Relaxed structures: P21/c Mg3P2O8(011) on P42/nmc HfO2(100)

1 cell of Mg3P2O8(011) on 3 of HfO2(100), with [100] along [001]; the film is strained by +2.6% and −4.4% in the plane and +0.0% along its normal. The learned potential PET-MAD placed the film on the substrate, for up to three pairs of terminations. DFT then relaxed up to 6 Å on each side of the interface, with the rest of the substrate held and the rest of the film rigid, and the same atoms of each slab alone.

The interface (33 Hf, 24 Mg, 130 O and 16 P atoms), relaxed in r2SCAN+rVV10:
203
Lattice="0 5.1523 0 -10.6927 0 0 0 0 56" pbc="T T F"
O -8.911 0.911 6.775
O -5.347 0.911 6.775
O -1.782 0.911 6.775
O -8.912 3.343 6.84
O -5.348 3.343 6.84
O -1.783 3.343 6.84
Hf -7.129 2.046 7.115
Hf -3.565 2.046 7.115
Hf -0.001 2.046 7.115
Hf -8.91 4.676 8.38
Hf -5.346 4.676 8.38
Hf -1.782 4.676 8.38
O -10.692 0.693 8.627
O -7.127 0.693 8.627
O -3.563 0.693 8.627
O -7.129 3.313 8.674
O -3.565 3.313 8.674
O -0.001 3.313 8.674
O -8.912 4.135 10.44
O -5.348 4.135 10.44
O -1.784 4.135 10.44
O -8.91 1.568 10.596
O -5.346 1.568 10.596
O -1.782 1.568 10.596
Hf -10.691 2.522 10.606
Hf -7.126 2.522 10.606
Hf -3.562 2.522 10.606
Hf -8.911 0 12.28
Hf -5.346 0 12.28
Hf -1.782 0 12.28
O -7.128 1.038 12.28
O -3.564 1.038 12.28
O 0 1.038 12.28
O -7.128 3.615 12.28
O -3.564 3.615 12.28
O 0 3.615 12.28
O -8.911 1.538 14.062
O -5.346 1.538 14.062
O -1.782 1.538 14.062
Hf -7.128 2.576 14.062
Hf -3.564 2.576 14.062
Hf 0 2.576 14.062
O -8.911 4.114 14.062
O -5.346 4.114 14.062
O -1.782 4.114 14.062
Hf -8.911 0 15.844
Hf -5.346 0 15.844
Hf -1.782 0 15.844
O -7.128 1.038 15.844
O -3.564 1.038 15.844
O 0 1.038 15.844
O -7.128 3.615 15.844
O -3.564 3.615 15.844
O 0 3.615 15.844
O -8.911 1.538 17.626
O -5.346 1.538 17.626
O -1.782 1.538 17.626
Hf -7.128 2.576 17.626
Hf -3.564 2.576 17.626
Hf 0 2.576 17.626
O -8.911 4.114 17.626
O -5.346 4.114 17.626
O -1.782 4.114 17.626
Hf -8.911 0 19.408
Hf -5.346 0 19.408
Hf -1.782 0 19.408
O -7.128 1.038 19.408
O -3.564 1.038 19.408
O 0 1.038 19.408
O -7.128 3.615 19.408
O -3.564 3.615 19.408
O 0 3.615 19.408
O -8.906 1.525 21.127
O -1.77 1.585 21.108
Hf -0.014 2.529 21.094
Hf -3.572 2.539 21.153
Hf -7.12 2.588 21.169
O -8.89 4.061 21.203
O -5.388 4.135 21.204
O -1.736 4.174 21.203
O -5.396 1.522 21.28
O -3.478 0.978 22.937
O -0.066 3.447 22.95
O -3.541 3.595 22.897
O -7.042 3.555 23.075
Hf -8.985 4.794 23.066
O -10.618 0.893 23.158
Hf -1.787 4.916 23.221
Hf -5.314 5.082 23.164
O -7.465 0.923 23.251
O -5.446 1.673 24.302
Hf -3.531 2.401 24.563
Hf -7.397 2.295 24.716
Hf -0.106 2.315 24.659
O -8.989 3.684 24.722
O -1.825 1.183 24.835
O -1.752 3.664 24.829
O -4.738 4.24 24.959
O -9.159 1.403 25.597
O -4.184 1.834 26.518
O -6.769 1.998 26.726
Mg -4.111 4.93 26.688
P -5.381 2.215 27.45
Mg -8.621 1.433 27.554
O -5.298 3.695 27.753
O -2.571 4.66 27.768
O -10.124 0.424 28.633
O -5.261 1.249 28.595
O -9.506 3.06 28.594
O -7.797 4.943 28.581
P -9.158 4.476 29.138
P -2.508 4.714 29.278
Mg -5.843 4.659 29.431
Mg -0.378 2.024 29.478
O -2.13 0.994 29.737
O -1.512 3.654 29.821
O -3.838 4.282 29.972
O -6.546 2.978 30.437
Mg -3.11 2.5 30.621
O -9.172 4.435 30.689
O -6.57 0.489 31.074
O -10.673 1.872 31.423
P -6.145 1.901 31.468
O -4.626 1.874 31.675
Mg -7.519 4.104 31.85
Mg -10.118 0.137 32.258
O -2.268 2.37 32.451
P -0.753 2.363 32.677
O -6.845 2.378 32.757
O -0.357 3.776 33.088
O -8.454 5.013 33.309
Mg -3.76 1.702 33.469
O -0.369 1.307 33.728
O -2.933 5.134 34.22
O -5.271 0.565 34.334
O -4.619 3.242 34.366
Mg -6.334 2.26 34.834
P -4.27 4.658 34.825
Mg -0.989 4.835 34.834
P -8.4 5.014 34.841
O -8.05 1.276 35.306
O -7.4 3.953 35.328
O -9.737 4.538 35.445
O -1.613 3.21 35.937
Mg -8.909 2.821 36.196
O -4.212 4.665 36.357
O -1.616 0.742 36.582
O -5.821 2.144 36.911
P -1.223 2.156 36.99
O -10.4 2.154 37.213
Mg -2.553 4.383 37.409
Mg -5.195 0.422 37.778
O -8.037 2.655 37.971
P -6.523 2.649 38.197
O -1.922 2.664 38.277
O -6.127 4.061 38.608
O -3.531 0.146 38.829
Mg -9.53 1.987 38.989
O -6.139 1.592 39.248
O -8.703 0.268 39.74
O -0.348 0.851 39.854
O -10.389 3.527 39.886
P -10.039 4.944 40.345
P -3.477 0.147 40.361
Mg -1.411 2.545 40.354
Mg -6.759 5.121 40.354
O -3.127 1.562 40.825
O -2.477 4.239 40.848
O -4.814 4.823 40.965
O -7.383 3.495 41.457
Mg -3.986 3.106 41.716
O -9.982 4.95 41.877
O -7.386 1.027 42.102
O -0.898 2.429 42.431
P -6.992 2.442 42.51
O -5.477 2.44 42.733
Mg -8.322 4.668 42.929
Mg -0.252 0.718 43.326
O -3.117 2.911 43.507
P -1.599 2.942 43.72
O -7.753 2.936 43.767
O -1.233 4.371 44.107
O -9.263 0.396 44.404
Mg -4.614 2.274 44.567
O -1.167 1.911 44.789
O -3.868 0.542 45.316
O -6.199 1.13 45.391
O -5.569 3.807 45.422
Mg -7.291 2.775 45.7
P -9.266 0.331 45.944
Mg -1.906 0.261 45.908
P -5.213 0.068 45.95
O -8.367 4.327 46.43
O -8.861 1.717 46.477
O -10.646 5.072 46.471
O -2.48 3.721 46.894
Mg -10.02 3.227 47.085
O -5.197 0.047 47.464
O -2.486 1.28 47.674
P -2.116 2.736 48.067
O -0.616 2.765 48.339
Mg -3.513 4.901 48.315
O -2.965 3.26 49.229

The strained slab of P21/c Mg3P2O8(011) alone (24 Mg, 64 O and 16 P atoms), relaxed in r2SCAN+rVV10:
104
Lattice="0 5.1523 0 -10.6927 0 0 0 0 38.4" pbc="T T F"
O -4.796 1.578 7.564
O -7.136 2.068 8.462
Mg -4.244 5.082 8.464
P -5.637 2.098 8.732
O -5.268 3.554 9.124
O -2.567 4.776 9.335
Mg -8.431 1.604 9.708
O -5.267 1.117 9.904
O -9.589 3.112 10.314
O -7.804 4.907 10.32
O -10.087 0.499 10.357
P -9.185 4.498 10.849
P -2.548 4.757 10.847
Mg -5.851 4.572 10.886
Mg -0.465 2.054 11.092
O -2.186 1.017 11.373
O -1.563 3.692 11.402
O -3.893 4.288 11.486
O -6.604 2.915 12.003
Mg -3.147 2.548 12.222
O -9.189 4.437 12.389
O -6.53 0.457 12.685
O -0.007 1.889 13.026
P -6.164 1.886 13.073
O -4.645 1.922 13.284
Mg -7.507 4.111 13.47
Mg -10.133 0.154 13.867
O -2.284 2.387 14.059
P -0.769 2.381 14.285
O -6.861 2.395 14.365
O -0.373 3.793 14.697
O -8.47 5.03 14.917
Mg -3.776 1.719 15.078
O -0.385 1.324 15.336
O -2.949 5.151 15.828
O -5.286 0.582 15.943
O -4.635 3.259 15.974
Mg -6.35 2.277 16.443
P -4.286 4.675 16.434
Mg -1.005 4.852 16.442
P -8.416 5.031 16.449
O -8.066 1.293 16.914
O -7.416 3.97 16.937
O -9.752 4.555 17.053
O -1.629 3.227 17.546
Mg -8.925 2.838 17.804
O -4.228 4.682 17.966
O -1.632 0.759 18.19
O -5.837 2.161 18.52
P -1.239 2.174 18.599
O -10.416 2.171 18.822
Mg -2.569 4.4 19.018
Mg -5.21 0.439 19.386
O -8.053 2.672 19.579
P -6.539 2.666 19.805
O -1.938 2.681 19.885
O -6.143 4.078 20.216
O -3.547 0.164 20.437
Mg -9.546 2.004 20.598
O -6.155 1.609 20.856
O -8.719 0.285 21.348
O -0.364 0.868 21.463
O -10.404 3.545 21.494
P -3.493 0.165 21.969
Mg -1.427 2.562 21.963
P -10.055 4.961 21.954
Mg -6.775 5.138 21.962
O -3.143 1.579 22.434
O -2.493 4.256 22.457
O -4.83 4.84 22.573
O -7.399 3.512 23.066
Mg -4.002 3.123 23.324
O -9.998 4.967 23.485
O -7.401 1.044 23.71
O -0.914 2.447 24.039
P -7.008 2.459 24.119
O -5.493 2.457 24.341
Mg -8.338 4.685 24.538
Mg -0.268 0.736 24.935
O -3.132 2.928 25.115
P -1.615 2.96 25.328
O -7.769 2.953 25.375
O -1.249 4.388 25.716
O -9.279 0.413 26.012
Mg -4.63 2.291 26.176
O -1.183 1.929 26.397
O -3.884 0.56 26.925
O -6.215 1.147 26.999
O -5.585 3.824 27.03
Mg -7.307 2.792 27.308
Mg -1.922 0.278 27.516
P -5.229 0.085 27.559
P -9.282 0.348 27.553
O -8.383 4.344 28.039
O -8.877 1.734 28.086
O -10.662 5.09 28.08
O -2.495 3.738 28.502
Mg -10.036 3.244 28.693
O -5.213 0.064 29.072
O -2.502 1.297 29.283
P -2.131 2.754 29.675
O -0.631 2.782 29.947
Mg -3.529 4.918 29.923
O -2.981 3.277 30.837
